Relaxed crystal structures

FeRuSbO6 (P42nm), relaxed in r2SCAN+U:
{"group": "P4_2nm", "cell": {"a": 4.599, "c": 9.313}, "sites": [["Fe", "2a", 0, 0, 0], ["Ru", "2a", 0, 0, 0.3334], ["Sb", "2a", 0, 0, 0.6661], ["O", "4c", 0.1927, 0.1927, 0.4982], ["O", "4c", 0.1952, 0.1952, 0.1652], ["O", "4c", 0.1983, 0.1983, 0.8303]]}

FeRhSbO6 (P42nm), relaxed in r2SCAN+U:
{"group": "P4_2nm", "cell": {"a": 4.597, "c": 9.287}, "sites": [["Fe", "2a", 0, 0, 0], ["Rh", "2a", 0, 0, 0.3318], ["Sb", "2a", 0, 0, 0.6651], ["O", "4c", 0.1929, 0.1929, 0.4982], ["O", "4c", 0.195, 0.195, 0.165], ["O", "4c", 0.1977, 0.1977, 0.8309]]}

KFeIO6 (P312), relaxed in r2SCAN+U:
{"group": "P312", "cell": {"a": 5.114, "c": 5.978}, "sites": [["K", "1a", 0, 0, 0], ["Fe", "1d", "1/3", "2/3", 0.5], ["I", "1f", "2/3", "1/3", 0.5], ["O", "6l", 0.3877, 0.01, 0.3208]]}

NaFeIO6 (C2), relaxed in r2SCAN+U:
{"group": "C2", "cell": {"a": 5.193, "b": 8.619, "c": 5.126, "beta": 91.04}, "sites": [["Na", "2a", 0, 0, 0], ["Fe", "2b", 0, 0.3318, 0.5], ["I", "2b", 0, 0.6711, 0.5], ["O", "4c", 0.8823, 0.4995, 0.294], ["O", "4c", 0.3067, 0.6832, 0.3032], ["O", "4c", 0.828, 0.8077, 0.282]]}

RbFeIO6 (C2), relaxed in r2SCAN+U:
{"group": "C2", "cell": {"a": 5.221, "b": 8.699, "c": 6.359, "beta": 91.4}, "sites": [["Rb", "2a", 0, 0, 0], ["Fe", "2b", 0, 0.3256, 0.5], ["I", "2b", 0, 0.6642, 0.5], ["O", "4c", 0.8881, 0.4927, 0.3326], ["O", "4c", 0.3015, 0.6803, 0.3394], ["O", "4c", 0.8228, 0.7959, 0.3212]]}

BaFeTeO6 (C2), relaxed in r2SCAN+U:
{"group": "C2", "cell": {"a": 5.283, "b": 8.797, "c": 5.787, "beta": 91.57}, "sites": [["Ba", "2a", 0, 0, 0], ["Fe", "2b", 0, 0.3271, 0.5], ["Te", "2b", 0, 0.6653, 0.5], ["O", "4c", 0.8907, 0.491, 0.3132], ["O", "4c", 0.3048, 0.6853, 0.321], ["O", "4c", 0.8154, 0.7963, 0.2979]]}

BaFeTeO6 (C2221), relaxed in r2SCAN+U:
{"group": "C222_1", "cell": {"a": 5.282, "b": 8.794, "c": 11.546}, "sites": [["Ba", "4a", 0.0138, 0, 0], ["Fe", "4b", 0, 0.3266, 0.25], ["Te", "4b", 0, 0.6647, 0.25], ["O", "8c", 0.8965, 0.4904, 0.1564], ["O", "8c", 0.3103, 0.6846, 0.1603], ["O", "8c", 0.8215, 0.7958, 0.1488]]}

BaFeTeO6 (C2/c), relaxed in r2SCAN+U:
{"group": "C2/c", "cell": {"a": 5.281, "b": 8.801, "c": 11.577, "beta": 91.48}, "sites": [["Ba", "4a", 0, 0, 0], ["Fe", "4e", 0, 0.3274, 0.25], ["Te", "4e", 0, 0.6655, 0.25], ["O", "8f", 0.8908, 0.4913, 0.1567], ["O", "8f", 0.3048, 0.6857, 0.16], ["O", "8f", 0.8154, 0.7966, 0.1494]]}
